Relaxed point defects in Sr2ZrTiN4 (P4/nmm)

Each is one defect in a periodic cell, named by the atoms that it adds and removes. Nearby atoms may have rearranged, and its site needn't be the most stable one. Unless it was free, the lattice is the bulk crystal's, which may come from another functional.

One N vacancy (N63Sr32Ti16Zr16, charge +3), relaxed in r2SCAN:
127
Lattice="7.9133 7.9133 0 -7.9133 7.9133 0 0 0 16.0807" pbc="T T T"
N 1.12 2.834 0
N -2.964 2.971 0
N 4.95 6.917 -0.001
N 2.967 8.901 0
N -3.099 10.748 -0.001
N 2.967 4.981 0.107
N 2.967 12.821 0.106
Ti -1.015 2.968 0.649
Ti -0.964 6.92 0.647
Ti 6.899 6.919 0.647
Ti -0.965 10.881 0.649
Ti 2.967 3.165 0.72
Ti -4.947 6.723 0.721
Ti 2.967 6.957 0.685
Ti 2.967 10.845 0.684
N -1.004 2.951 2.447
N -0.976 6.936 2.446
N 6.912 6.935 2.446
N -0.977 10.863 2.447
N 2.968 2.983 2.521
N -4.947 6.903 2.521
N 2.966 6.956 2.494
N 2.968 10.844 2.493
Sr 0.97 0.989 2.643
Sr -2.951 8.899 2.643
Sr 1.006 8.902 2.647
Sr 4.928 8.899 2.647
Sr -2.963 4.91 2.663
Sr 0.983 4.977 2.663
Sr 4.95 4.979 2.663
Sr 0.983 12.819 2.663
Sr -0.984 2.96 5.047
Sr -0.994 6.93 5.045
Sr 6.921 6.931 5.046
Sr -0.987 10.873 5.047
Sr 2.964 2.969 5.063
Sr -4.943 6.922 5.065
Sr 2.97 6.932 5.066
Sr 2.963 10.87 5.065
N 0.975 0.985 5.192
N -2.957 4.933 5.189
N 0.977 4.956 5.188
N -2.954 8.905 5.193
N 0.981 8.898 5.195
N 4.952 8.906 5.196
N -2.956 12.864 5.189
N 0.977 12.854 5.188
Zr 0.985 0.988 7.221
Zr -2.965 4.943 7.216
Zr 0.985 4.945 7.215
Zr -2.965 8.901 7.222
Zr 0.984 8.901 7.221
Zr 4.948 8.901 7.222
Zr -2.965 12.859 7.216
Zr 0.984 12.857 7.215
N -2.968 2.967 8.045
N 0.987 2.967 8.047
N -0.99 4.944 8.033
N 2.967 4.943 8.021
N -2.967 6.921 8.047
N 0.988 6.921 8.044
N 4.945 6.922 8.044
N -4.946 8.9 8.033
N -0.99 8.901 8.049
N 2.966 8.901 8.035
N 6.923 8.901 8.048
N -2.967 10.88 8.046
N 0.988 10.881 8.044
N -0.99 12.857 8.033
N 2.966 12.859 8.021
N 0.987 14.835 8.047
Zr -0.992 2.97 8.864
Zr 2.967 2.967 8.859
Zr -4.947 6.92 8.859
Zr -0.988 6.918 8.863
Zr 2.967 6.918 8.858
Zr -0.988 10.883 8.864
Zr 2.967 10.884 8.858
Zr -0.992 14.831 8.864
N -1 2.979 10.891
N 2.967 2.977 10.888
N -4.948 6.909 10.888
N -0.978 6.91 10.89
N 2.966 6.915 10.884
N -0.982 10.891 10.891
N 2.968 10.886 10.884
N -1 14.821 10.891
Sr 0.984 0.987 11.017
Sr -2.975 4.948 11.033
Sr 0.997 4.94 11.033
Sr 4.937 4.941 11.033
Sr -2.965 8.899 11.016
Sr 0.998 8.902 11.014
Sr 4.936 8.9 11.014
Sr 0.996 12.859 11.033
Sr -1.026 2.973 13.417
Sr 2.967 2.984 13.439
Sr -4.946 6.907 13.437
Sr -0.953 6.917 13.417
Sr 2.967 6.94 13.432
Sr 6.887 6.918 13.417
Sr -0.952 10.887 13.417
Sr 2.967 10.864 13.432
N 0.966 0.989 13.56
N -2.984 4.935 13.634
N 1.004 4.956 13.634
N 4.929 4.956 13.634
N -2.945 8.902 13.559
N 1.023 8.901 13.587
N 4.909 8.902 13.588
N 1.005 12.849 13.634
Ti 0.786 0.988 15.359
Ti -2.966 4.923 15.432
Ti 0.986 4.966 15.432
Ti 4.948 4.966 15.433
Ti -2.764 8.901 15.359
Ti 1.025 8.901 15.396
Ti 4.909 8.901 15.396
Ti 0.986 12.837 15.432
N -0.951 8.9 15.982
N 6.885 8.901 15.981
N -0.99 4.944 16.078
N 0.984 6.917 16.079
N -6.793 7.054 16.079
N -3.1 7.053 16.077
N 0.984 10.885 16.079
N -0.99 12.857 16.079

One N vacancy (N63Sr32Ti16Zr16, charge +1), relaxed in r2SCAN:
127
Lattice="7.9133 7.9133 0 -7.9133 7.9133 0 0 0 16.0807" pbc="T T T"
N -0.986 0.99 0.008
N -2.966 2.97 0.008
N 0.989 2.965 0.01
N -4.945 4.948 0.004
N -0.99 4.947 0.004
N 2.968 4.946 0.004
N -6.925 6.929 0.011
N -2.969 6.925 0.009
N 0.989 6.926 0.004
N 4.947 6.924 0.008
N -4.95 8.904 0.007
N -0.99 8.904 -0.001
N 2.967 8.904 0
N -2.969 10.883 0.009
N 0.989 10.882 0.005
N -0.99 12.861 0.004
Ti -0.99 2.969 0.643
Ti 2.967 2.969 0.643
Ti -4.946 6.924 0.644
Ti -0.988 6.926 0.646
Ti 2.966 6.926 0.646
Ti 6.923 6.924 0.643
Ti -0.988 10.881 0.647
Ti 2.966 10.881 0.646
Sr 0.988 0.99 2.501
N -0.983 2.961 2.474
N 2.96 2.961 2.474
Sr -2.968 4.948 2.533
Sr 4.945 4.947 2.533
N -4.953 6.932 2.474
N -0.99 6.924 2.471
N 2.969 6.924 2.472
N 6.931 6.931 2.473
N -0.991 10.883 2.472
N 2.97 10.883 2.472
Sr 0.989 4.942 2.569
Sr -2.972 8.903 2.568
Sr 0.989 8.905 2.555
Sr 4.95 8.903 2.568
Sr 0.989 12.863 2.569
Sr -1.093 3.074 4.983
Sr 3.071 3.075 4.983
Sr -4.839 6.821 4.983
Sr 6.816 6.821 4.983
Sr -0.973 6.948 4.994
Sr 2.951 6.946 4.995
Sr -0.97 10.863 4.995
Sr 2.948 10.865 4.995
N -2.967 4.947 5.178
N 0.988 4.938 5.185
N 4.945 4.946 5.178
N -2.981 8.905 5.185
N 0.99 8.904 5.173
N 4.957 8.906 5.185
N 0.988 12.873 5.185
Zr -2.968 4.948 7.217
Zr 0.989 4.938 7.207
Zr 4.945 4.946 7.216
Zr -2.979 8.904 7.207
Zr 0.989 8.904 7.2
Zr 4.956 8.904 7.207
Zr 0.989 12.87 7.208
Zr 0.987 0.99 7.334
N -2.963 2.969 8.035
N -4.946 4.95 8.026
N -0.989 4.945 8.027
N 2.966 4.944 8.027
N -2.972 6.926 8.037
N 0.989 6.922 8.026
N 4.949 6.925 8.034
N -0.996 8.904 8.008
N 2.974 8.904 8.01
N -2.973 10.882 8.038
N 0.989 10.886 8.027
N -0.99 12.862 8.025
N -0.975 0.99 8.071
N 0.988 2.955 8.076
N -6.925 6.939 8.079
N -4.963 8.903 8.067
Zr -1 2.979 8.887
Zr 2.976 2.978 8.887
Zr -4.936 6.915 8.887
Zr -0.987 6.929 8.861
Zr 2.965 6.928 8.861
Zr 6.913 6.914 8.888
Zr -0.988 10.879 8.861
Zr 2.966 10.879 8.861
N -0.999 2.982 10.905
N -4.936 6.918 10.905
N -0.985 6.925 10.883
N 2.964 6.932 10.883
N -4.937 10.886 10.905
N -0.986 10.88 10.884
N 2.964 10.872 10.883
N -1 14.822 10.906
Sr 0.983 0.989 11.091
Sr -2.973 4.946 11.092
Sr 4.94 4.945 11.092
Sr 0.994 4.953 11.086
Sr -2.957 8.902 11.087
Sr 0.984 8.903 11.082
Sr 4.944 8.902 11.087
Sr 0.994 12.851 11.086
Sr -0.992 2.971 13.503
Sr 2.969 2.974 13.502
Sr -4.944 6.921 13.502
Sr -0.988 6.93 13.5
Sr 2.966 6.926 13.5
Sr 6.921 6.924 13.503
Sr -0.988 10.878 13.5
Sr 2.966 10.882 13.5
N 0.989 0.99 13.609
N -2.967 4.948 13.612
N 4.946 4.947 13.612
N 0.988 4.95 13.615
N -2.967 8.904 13.615
N 0.99 8.904 13.61
N 4.942 8.904 13.615
N 0.988 12.858 13.615
Ti 0.988 0.99 15.427
Ti -2.968 4.948 15.433
Ti 0.989 4.949 15.437
Ti 4.945 4.947 15.433
Ti -2.967 8.904 15.437
Ti 0.989 8.904 15.433
Ti 4.944 8.904 15.437
Ti 0.989 12.859 15.437

One N vacancy (N63Sr32Ti16Zr16, charge +2, atomic moments summing to 0.3 μB), relaxed in r2SCAN:
127
Lattice="7.9133 7.9133 0 -7.9133 7.9133 0 0 0 16.0807" pbc="T T T"
N -0.982 0.99 0.016
N -2.965 2.97 0.016
N 0.989 2.962 0.018
N -4.945 4.949 0.013
N -0.991 4.945 0.013
N 2.968 4.945 0.013
N -6.924 6.932 0.019
N -2.97 6.924 0.017
N 0.989 6.925 0.012
N 4.948 6.924 0.017
N -4.953 8.903 0.015
N -0.99 8.904 0.007
N 2.968 8.904 0.007
N -2.97 10.883 0.017
N 0.989 10.882 0.012
N -0.991 12.862 0.012
Ti -0.991 2.969 0.646
Ti 2.968 2.969 0.645
Ti -4.945 6.924 0.645
Ti 6.923 6.924 0.646
Ti -0.988 6.926 0.65
Ti 2.966 6.926 0.65
Ti -0.988 10.881 0.65
Ti 2.966 10.881 0.65
Sr 0.988 0.991 2.426
N -0.974 2.953 2.481
N 2.952 2.953 2.481
Sr -2.967 4.948 2.505
Sr 4.946 4.946 2.505
N -4.962 6.941 2.481
N -0.994 6.92 2.478
N 2.972 6.919 2.477
N 6.94 6.941 2.482
Sr 0.99 8.904 2.543
N -0.994 10.887 2.478
N 2.973 10.888 2.477
Sr 0.988 4.938 2.558
Sr -2.977 8.903 2.557
Sr 4.953 8.903 2.557
Sr 0.988 12.868 2.558
Sr -1.143 3.123 4.973
Sr 3.12 3.12 4.974
Sr -4.794 6.777 4.974
Sr 6.771 6.773 4.974
Sr -0.965 6.951 4.99
Sr 2.941 6.954 4.989
Sr -0.964 10.859 4.99
Sr 2.94 10.855 4.989
N -2.97 4.948 5.182
N 0.99 4.885 5.186
N 4.944 4.949 5.182
N -3.026 8.905 5.184
N 0.987 8.905 5.159
N 5.005 8.905 5.184
N 0.99 12.924 5.187
Zr -2.968 4.948 7.229
Zr 0.989 4.929 7.21
Zr 4.945 4.947 7.23
Zr -2.982 8.904 7.208
Zr 0.989 8.904 7.187
Zr 4.96 8.904 7.208
Zr 0.989 12.879 7.211
Zr 0.988 0.99 7.309
N -0.959 0.99 8.049
N -2.963 2.967 8.04
N -0.988 4.94 8.032
N 2.965 4.939 8.032
N -4.948 4.954 8.032
N -2.973 6.928 8.041
N 0.989 6.918 8
N 4.951 6.927 8.04
N -4.977 8.903 8.049
N -0.996 8.904 7.99
N 2.974 8.904 7.991
N -2.973 10.88 8.041
N 0.989 10.889 8.002
N -0.988 12.867 8.032
N 0.989 2.935 8.068
N -6.925 6.959 8.069
Zr -1.001 2.977 8.892
Zr 2.979 2.977 8.892
Zr -4.934 6.916 8.892
Zr -0.982 6.932 8.858
Zr 2.96 6.931 8.858
Zr 6.912 6.916 8.892
Zr -0.982 10.875 8.858
Zr 2.96 10.876 8.859
N -0.998 2.974 10.903
N -4.937 6.918 10.904
N -0.982 6.931 10.877
N 2.96 6.931 10.877
N 6.914 6.917 10.903
N -4.938 10.886 10.904
N -0.981 10.874 10.877
N 2.958 10.873 10.878
Sr 0.987 0.988 11.105
Sr -2.97 4.945 11.097
Sr 4.943 4.945 11.097
Sr 0.99 4.959 11.097
Sr -2.952 8.903 11.098
Sr 0.987 8.901 11.095
Sr 4.932 8.903 11.099
Sr 0.99 12.847 11.097
Sr -0.995 2.974 13.505
Sr 2.973 2.975 13.505
Sr -4.94 6.919 13.505
Sr -0.986 6.93 13.505
Sr 2.964 6.928 13.505
Sr 6.918 6.921 13.505
Sr -0.986 10.878 13.505
Sr 2.964 10.88 13.505
N 0.989 0.991 13.607
N -2.967 4.948 13.616
N 4.946 4.948 13.616
N 0.988 4.951 13.622
N -2.965 8.904 13.622
N 0.989 8.904 13.618
N 4.941 8.904 13.622
N 0.988 12.857 13.621
Ti 0.989 0.99 15.42
Ti -2.968 4.947 15.434
Ti 0.989 4.949 15.442
Ti 4.945 4.947 15.434
Ti -2.966 8.904 15.442
Ti 0.989 8.904 15.438
Ti 4.944 8.904 15.442
Ti 0.989 12.859 15.442

One Sr vacancy (N64Sr31Ti16Zr16, charge -2), loosely relaxed in r2SCAN:
127
Lattice="7.9133 7.9133 0 -7.9133 7.9133 0 0 0 16.0807" pbc="T T T"
N -0.989 4.949 0.015
N 2.965 4.949 0.015
N -2.964 6.926 0.018
N 4.94 6.925 0.018
N -2.964 10.877 0.019
N 4.94 10.878 0.018
N -0.989 12.853 0.014
N 2.964 12.854 0.015
N 0.987 2.98 0.064
N -4.932 8.901 0.059
N 6.908 8.902 0.062
N 0.988 14.822 0.065
Ti -0.99 6.924 0.641
Ti 2.967 6.924 0.644
Ti -0.99 10.878 0.644
Ti 2.966 10.879 0.641
Ti -0.994 2.97 0.658
Ti 2.97 2.97 0.656
Ti -4.943 6.919 0.659
Ti 6.919 6.919 0.656
N -1.002 2.976 2.489
N -4.937 6.913 2.49
N -0.982 6.931 2.469
N 2.958 6.929 2.472
N -4.938 10.887 2.487
N -0.984 10.873 2.473
N 2.963 10.872 2.47
N -1 14.822 2.488
Sr 0.985 0.987 2.595
Sr -2.968 4.947 2.579
Sr 0.988 4.934 2.573
Sr 4.941 4.944 2.58
Sr -2.977 8.901 2.573
Sr 0.989 8.904 2.576
Sr 4.955 8.898 2.572
Sr 0.99 12.864 2.571
Sr -0.985 2.966 5.022
Sr 2.966 2.971 5.02
Sr -4.95 6.925 5.024
Sr -1 6.918 4.996
Sr 2.976 6.918 4.998
Sr 6.927 6.933 5.022
Sr -0.992 10.88 5.001
Sr 2.964 10.884 4.996
N 0.991 0.993 5.203
N -2.972 4.943 5.179
N 0.988 4.95 5.175
N -2.971 8.903 5.175
N 0.988 8.897 5.176
N 4.943 8.906 5.174
N -2.963 12.86 5.179
N 0.985 12.859 5.172
Zr 0.987 0.987 7.246
Zr -2.969 4.945 7.21
Zr 0.988 4.94 7.206
Zr 4.943 4.944 7.21
Zr -2.975 8.901 7.207
Zr 0.988 8.902 7.205
Zr 4.95 8.901 7.206
Zr 0.988 12.861 7.203
N -2.967 2.966 8.027
N 0.987 2.98 8.032
N -0.99 4.943 8.02
N 2.964 4.943 8.02
N -2.971 6.924 8.03
N 0.988 6.925 8.035
N 4.947 6.923 8.028
N -4.936 8.902 8.024
N -0.989 8.901 8.023
N 2.965 8.901 8.023
N 6.91 8.901 8.024
N -2.973 10.879 8.029
N 0.988 10.877 8.036
N -0.99 12.86 8.017
N 2.966 12.859 8.019
N 0.987 14.821 8.031
Zr -0.985 2.959 8.893
Zr 2.959 2.96 8.896
Zr -4.955 6.93 8.892
Zr -0.994 6.921 8.861
Zr 2.97 6.921 8.861
Zr 6.93 6.929 8.894
Zr -0.995 10.882 8.859
Zr 2.97 10.881 8.862
N -1.146 3.116 10.874
N 3.119 3.124 10.877
N -4.78 6.757 10.872
N -0.964 6.955 10.883
N 2.934 6.95 10.883
N -0.966 10.856 10.882
N 2.947 10.852 10.884
N -1.148 14.668 10.874
Sr -2.956 4.938 11.091
Sr 0.982 4.903 11.066
Sr 4.936 4.943 11.089
Sr -3.013 8.907 11.052
Sr 0.988 8.909 11.077
Sr 4.988 8.896 11.053
Sr 0.992 12.896 11.059
Sr -0.907 2.893 13.382
Sr 2.883 2.886 13.385
Sr -5.034 7.005 13.384
Sr 7.003 7.007 13.384
Sr -1.003 6.904 13.477
Sr 2.984 6.907 13.476
Sr -1.002 10.891 13.476
Sr 2.977 10.897 13.478
N -2.972 4.947 13.626
N 0.991 4.921 13.611
N -2.995 8.9 13.604
N 0.989 8.899 13.607
N 4.971 8.906 13.605
N -2.965 12.858 13.625
N 0.985 12.885 13.607
N 0.985 0.992 13.725
Ti -2.969 4.945 15.433
Ti 0.988 4.936 15.439
Ti 4.945 4.945 15.432
Ti -2.979 8.901 15.432
Ti 0.988 8.902 15.425
Ti 4.955 8.901 15.433
Ti 0.988 12.868 15.435
Ti 0.988 0.988 15.499
N 0.989 6.923 16.073
N -0.991 8.902 16.067
N 2.968 8.901 16.067
N 0.988 10.881 16.073

One Sr vacancy (N64Sr31Ti16Zr16, charge -1, atomic moments summing to 0.7 μB), relaxed in r2SCAN:
127
Lattice="7.9133 7.9133 0 -7.9133 7.9133 0 0 0 16.0807" pbc="T T T"
N -0.989 4.949 0.007
N 2.965 4.949 0.008
N -2.963 6.924 0.012
N 4.939 6.924 0.012
N -2.964 10.878 0.013
N 4.94 10.878 0.012
N -0.989 12.853 0.007
N 2.965 12.853 0.007
N 0.988 2.982 0.059
N -4.931 8.901 0.054
N 6.907 8.901 0.055
N 0.988 14.821 0.059
Ti -0.99 6.923 0.641
Ti 2.966 6.923 0.641
Ti -0.99 10.879 0.641
Ti 2.966 10.879 0.641
Ti -0.995 2.97 0.655
Ti 2.97 2.97 0.655
Ti -4.943 6.918 0.654
Ti 6.919 6.918 0.654
N -1 2.976 2.484
N 2.976 2.975 2.484
N -4.937 6.913 2.484
N -0.984 6.928 2.468
N 2.96 6.929 2.469
N 6.914 6.913 2.484
N -0.984 10.873 2.468
N 2.961 10.873 2.468
Sr 0.988 0.988 2.583
Sr -2.969 4.945 2.567
Sr 0.988 4.936 2.563
Sr 4.945 4.945 2.567
Sr -2.976 8.901 2.563
Sr 0.988 8.901 2.568
Sr 4.952 8.901 2.563
Sr 0.988 12.865 2.562
Sr -0.987 2.965 5.007
Sr 2.963 2.966 5.007
Sr -4.948 6.926 5.007
Sr -0.993 6.923 4.99
Sr 2.969 6.922 4.99
Sr 6.924 6.927 5.007
Sr -0.99 10.882 4.989
Sr 2.967 10.883 4.989
N 0.988 0.989 5.203
N -2.969 4.945 5.177
N 0.987 4.945 5.174
N 4.945 4.945 5.177
N -2.968 8.904 5.174
N 0.988 8.901 5.179
N 4.942 8.903 5.174
N 0.987 12.862 5.173
Zr 0.988 0.989 7.237
Zr -2.969 4.945 7.204
Zr 0.988 4.94 7.2
Zr 4.944 4.945 7.204
Zr -2.969 8.902 7.201
Zr 0.988 8.901 7.205
Zr 4.944 8.901 7.201
Zr 0.988 12.863 7.2
N -2.966 2.966 8.03
N 0.988 2.979 8.039
N -4.947 4.949 8.024
N -0.991 4.939 8.025
N 2.967 4.939 8.025
N -2.971 6.923 8.029
N 0.988 6.922 8.034
N 4.947 6.923 8.03
N -4.934 8.901 8.034
N -0.989 8.901 8.035
N 2.964 8.901 8.035
N 6.909 8.901 8.033
N -2.971 10.879 8.03
N 0.988 10.88 8.034
N -0.991 12.862 8.025
N 0.988 14.824 8.036
Zr -0.987 2.96 8.884
Zr -4.951 6.928 8.882
Zr -0.991 6.919 8.862
Zr 2.966 6.919 8.862
Zr 6.927 6.928 8.882
Zr -4.951 10.874 8.884
Zr -0.99 10.882 8.862
Zr 2.966 10.882 8.862
N -1.157 3.119 10.886
N -4.784 6.772 10.883
N 6.761 6.768 10.883
N -0.965 6.935 10.887
N 2.941 6.939 10.887
N -0.97 10.866 10.887
N 2.946 10.861 10.887
N -4.78 11.029 10.885
Sr -2.971 4.946 11.088
Sr 0.99 4.926 11.073
Sr 4.943 4.946 11.088
Sr -2.984 8.899 11.071
Sr 0.985 8.903 11.08
Sr 4.964 8.898 11.071
Sr 0.991 12.868 11.073
Sr -0.911 2.886 13.419
Sr 2.886 2.888 13.418
Sr -5.025 7.003 13.417
Sr 7 7.005 13.417
Sr -1.007 6.91 13.5
Sr 2.983 6.907 13.5
Sr -1.004 10.893 13.5
Sr 2.98 10.896 13.5
N -2.968 4.944 13.618
N 0.987 4.922 13.605
N 4.945 4.944 13.618
N -2.993 8.903 13.605
N 0.989 8.901 13.602
N 4.966 8.903 13.605
N 0.987 12.883 13.604
N 0.988 0.988 13.726
Ti -2.969 4.945 15.428
Ti 0.988 4.937 15.435
Ti 4.944 4.944 15.428
Ti -2.977 8.901 15.434
Ti 0.988 8.901 15.423
Ti 4.953 8.901 15.435
Ti 0.988 12.866 15.434
Ti 0.988 0.988 15.501
N 0.988 6.922 16.068
N -0.99 8.901 16.065
N 2.967 8.901 16.065
N 0.988 10.881 16.068

One Zr vacancy (N64Sr32Ti16Zr15, charge -4), loosely relaxed in r2SCAN:
127
Lattice="7.9133 7.9133 0 -7.9133 7.9133 0 0 0 16.0807" pbc="T T T"
N 0.989 6.931 0.001
N 0.989 10.875 0.001
Ti -1.001 2.979 0.621
Ti 2.977 2.979 0.621
Ti -4.936 6.913 0.621
Ti 6.913 6.912 0.62
Ti 2.964 10.877 0.65
Ti -0.987 6.928 0.65
Ti 2.964 6.927 0.65
Ti -0.987 10.877 0.65
Sr 0.988 0.99 2.427
N -1.017 2.994 2.429
N 2.993 2.993 2.429
N -4.923 6.897 2.429
N -1.014 14.81 2.428
N -0.984 6.929 2.477
N 2.963 6.928 2.477
N -0.986 10.875 2.477
N 2.965 10.875 2.477
Sr -2.967 4.947 2.618
Sr 0.988 4.903 2.635
Sr 4.945 4.946 2.618
Sr -3.013 8.9 2.635
Sr 0.99 8.903 2.632
Sr 4.988 8.9 2.635
Sr 0.988 12.897 2.635
N 0.987 0.986 4.763
Sr -1.036 6.879 5.05
Sr -0.816 2.797 5.068
Sr 2.791 2.795 5.069
N -2.967 4.945 5.117
N 4.945 4.944 5.117
Sr 3.015 6.879 5.051
Sr -5.115 7.098 5.07
Sr 7.089 7.095 5.069
Sr -1.031 10.927 5.05
Sr 3.009 10.928 5.05
N 0.989 4.883 5.21
N -3.035 8.906 5.21
N 0.99 8.901 5.202
N 5.014 8.906 5.21
N 0.989 12.928 5.21
Zr -2.968 4.947 7.143
Zr 4.945 4.945 7.144
Zr 0.99 8.903 7.226
Zr 0.988 4.914 7.273
Zr -3.007 8.903 7.272
Zr 4.983 8.903 7.273
Zr 0.988 12.89 7.273
N -2.985 2.993 7.973
N -4.922 4.927 7.962
N -1.015 4.967 7.963
N 2.992 4.965 7.963
N -2.951 6.901 7.978
N 4.929 6.899 7.974
N -0.993 8.902 8.037
N 2.972 8.903 8.042
N -2.951 10.904 7.977
N -1.015 12.838 7.963
N 0.989 6.922 8.055
N 0.989 10.883 8.057
N -4.781 8.902 8.431
N 6.751 8.902 8.442
N 0.987 3.153 8.453
N 0.987 14.651 8.451
Zr -1.011 6.906 8.834
Zr 2.989 6.904 8.834
Zr -1.01 10.899 8.834
Zr 2.989 10.901 8.834
Zr -0.998 2.977 8.922
Zr 2.973 2.975 8.918
Zr -4.94 6.916 8.919
Zr 6.915 6.914 8.92
Sr 0.982 0.989 10.745
N -0.995 6.915 10.873
N 2.973 6.925 10.872
N -0.993 10.889 10.873
N 2.972 10.879 10.872
N -1.064 3.047 10.972
Sr 0.995 4.901 11.01
N -4.872 6.859 10.97
Sr -3.01 8.903 11.012
Sr 0.983 8.901 11.019
Sr 5.001 8.903 11.013
N -4.873 10.946 10.97
Sr 0.995 12.905 11.011
N -1.065 14.758 10.971
Sr -2.976 4.946 11.083
Sr 4.938 4.944 11.083
Sr -0.972 2.949 13.474
Sr 2.948 2.951 13.474
Sr -4.966 6.943 13.474
Sr -0.993 6.924 13.459
Sr 2.971 6.919 13.459
Sr 6.942 6.946 13.474
Sr -0.994 10.884 13.459
Sr 2.972 10.889 13.458
N 0.989 0.991 13.568
N -2.967 4.948 13.609
N 4.946 4.946 13.609
N 0.987 4.964 13.598
N -2.952 8.903 13.598
N 0.991 8.904 13.594
N 4.926 8.903 13.598
N 0.987 12.842 13.598
Ti 0.988 0.99 15.39
Ti -2.968 4.947 15.426
Ti 0.989 4.949 15.421
Ti 4.945 4.946 15.426
Ti -2.966 8.903 15.421
Ti 0.989 8.903 15.426
Ti 4.944 8.903 15.42
Ti 0.989 12.857 15.421
N 0.988 2.974 16.042
N -4.941 8.903 16.038
N 6.918 8.903 16.038
N 0.988 14.832 16.041
N -0.989 4.956 16.059
N 2.967 4.956 16.06
N -2.958 6.925 16.064
N 4.935 6.925 16.063
N -0.983 8.903 16.077
N 2.961 8.903 16.077
N -2.958 10.88 16.064
N 4.935 10.881 16.062
N -0.989 12.849 16.059
N 2.967 12.85 16.059

One Zr vacancy (N64Sr32Ti16Zr15, charge -3, atomic moments summing to 0.6 μB), loosely relaxed in r2SCAN:
127
Lattice="7.9133 7.9133 0 -7.9133 7.9133 0 0 0 16.0807" pbc="T T T"
N -0.989 4.951 -0.001
N 2.966 4.951 -0.001
N -2.963 6.926 0.004
N 0.989 6.93 0.002
N 4.94 6.925 0.003
N -2.963 10.88 0.004
N 0.989 10.876 0.002
N 4.941 10.88 0.003
N -0.988 12.854 -0.001
N 2.966 12.855 -0.001
Ti -0.994 2.972 0.637
Ti 2.971 2.972 0.638
Ti -4.942 6.92 0.637
Ti 6.919 6.919 0.637
Ti -0.986 6.928 0.653
Ti 2.964 6.928 0.653
Ti -0.986 10.877 0.653
Ti 2.964 10.877 0.653
Sr 0.987 0.989 2.485
N -0.994 2.974 2.456
N -4.943 6.921 2.456
N -0.982 6.929 2.481
N 2.961 6.933 2.481
N -4.942 10.883 2.456
N -0.984 10.875 2.481
N 2.963 10.871 2.481
N -0.992 14.829 2.456
Sr -2.97 4.947 2.591
Sr 0.991 4.924 2.619
Sr 4.942 4.946 2.591
Sr -2.99 8.901 2.619
Sr 0.987 8.903 2.62
Sr 4.973 8.9 2.619
Sr 0.991 12.878 2.619
N -6.921 8.9 4.823
Sr -0.927 2.898 5.059
Sr 2.901 2.909 5.059
N -2.964 4.946 5.111
Sr -1.019 6.902 5.05
Sr 2.997 6.888 5.05
Sr -5.008 6.983 5.059
Sr 6.981 6.995 5.058
Sr -1.013 10.903 5.051
Sr 2.991 10.917 5.05
N -2.963 12.855 5.111
N 0.982 4.867 5.197
N -3.053 8.906 5.196
N 0.996 8.9 5.2
N 5.019 8.905 5.197
N 0.982 12.944 5.197
Zr -2.968 4.948 7.151
Zr 4.945 4.945 7.151
Zr 0.99 8.903 7.229
Zr 0.988 4.912 7.265
Zr -3.009 8.903 7.261
Zr 4.986 8.903 7.263
Zr 0.988 12.893 7.265
N -2.983 2.992 7.962
N -4.922 4.93 7.953
N -1.014 4.964 7.951
N 2.991 4.962 7.952
N -2.953 6.903 7.968
N 4.93 6.9 7.963
N -0.995 8.903 8.036
N 2.974 8.902 8.039
N -2.953 10.903 7.967
N -1.014 12.841 7.951
N 0.99 6.92 8.053
N 0.989 10.885 8.053
N 0.987 3.14 8.411
N -4.799 8.902 8.376
N 6.768 8.903 8.393
N 0.987 14.666 8.409
Zr -1.01 6.905 8.83
Zr 2.989 6.904 8.83
Zr -1.01 10.899 8.83
Zr 2.989 10.901 8.83
Zr -0.994 2.972 8.906
Zr 2.969 2.969 8.904
Zr -4.944 6.922 8.904
Zr 6.919 6.919 8.906
Sr 0.986 0.992 10.757
N -0.993 6.917 10.868
N 2.972 6.918 10.868
N -0.997 10.887 10.868
N 2.976 10.886 10.868
N -1.061 3.034 10.958
Sr 0.99 4.896 11.011
N -4.881 6.865 10.956
N 6.858 6.858 10.957
Sr -3.015 8.9 11.015
Sr 0.988 8.904 11.015
Sr 4.995 8.9 11.014
N -4.876 10.941 10.956
Sr 0.99 12.904 11.01
Sr -2.97 4.949 11.082
Sr 4.944 4.948 11.082
Sr -0.972 2.952 13.469
Sr 2.949 2.951 13.468
Sr -4.963 6.944 13.468
Sr -0.993 6.923 13.457
Sr 2.971 6.922 13.457
Sr 6.94 6.943 13.468
Sr -0.991 10.884 13.457
Sr 2.97 10.885 13.457
N 0.987 0.99 13.583
N -2.969 4.948 13.618
N 4.945 4.946 13.618
N 0.989 4.96 13.606
N -2.955 8.904 13.607
N 0.989 8.903 13.594
N 4.932 8.904 13.606
N 0.989 12.849 13.606
Ti 0.988 0.99 15.399
Ti -2.968 4.947 15.434
Ti 0.989 4.949 15.427
Ti 4.945 4.946 15.434
Ti -2.966 8.903 15.428
Ti 0.989 8.903 15.425
Ti 4.943 8.903 15.427
Ti 0.989 12.857 15.427
N -0.99 0.989 16.062
N 0.988 2.968 16.066
N -6.925 6.924 16.066
N -4.946 8.903 16.061
N -0.984 8.903 16.078
N 2.962 8.903 16.079
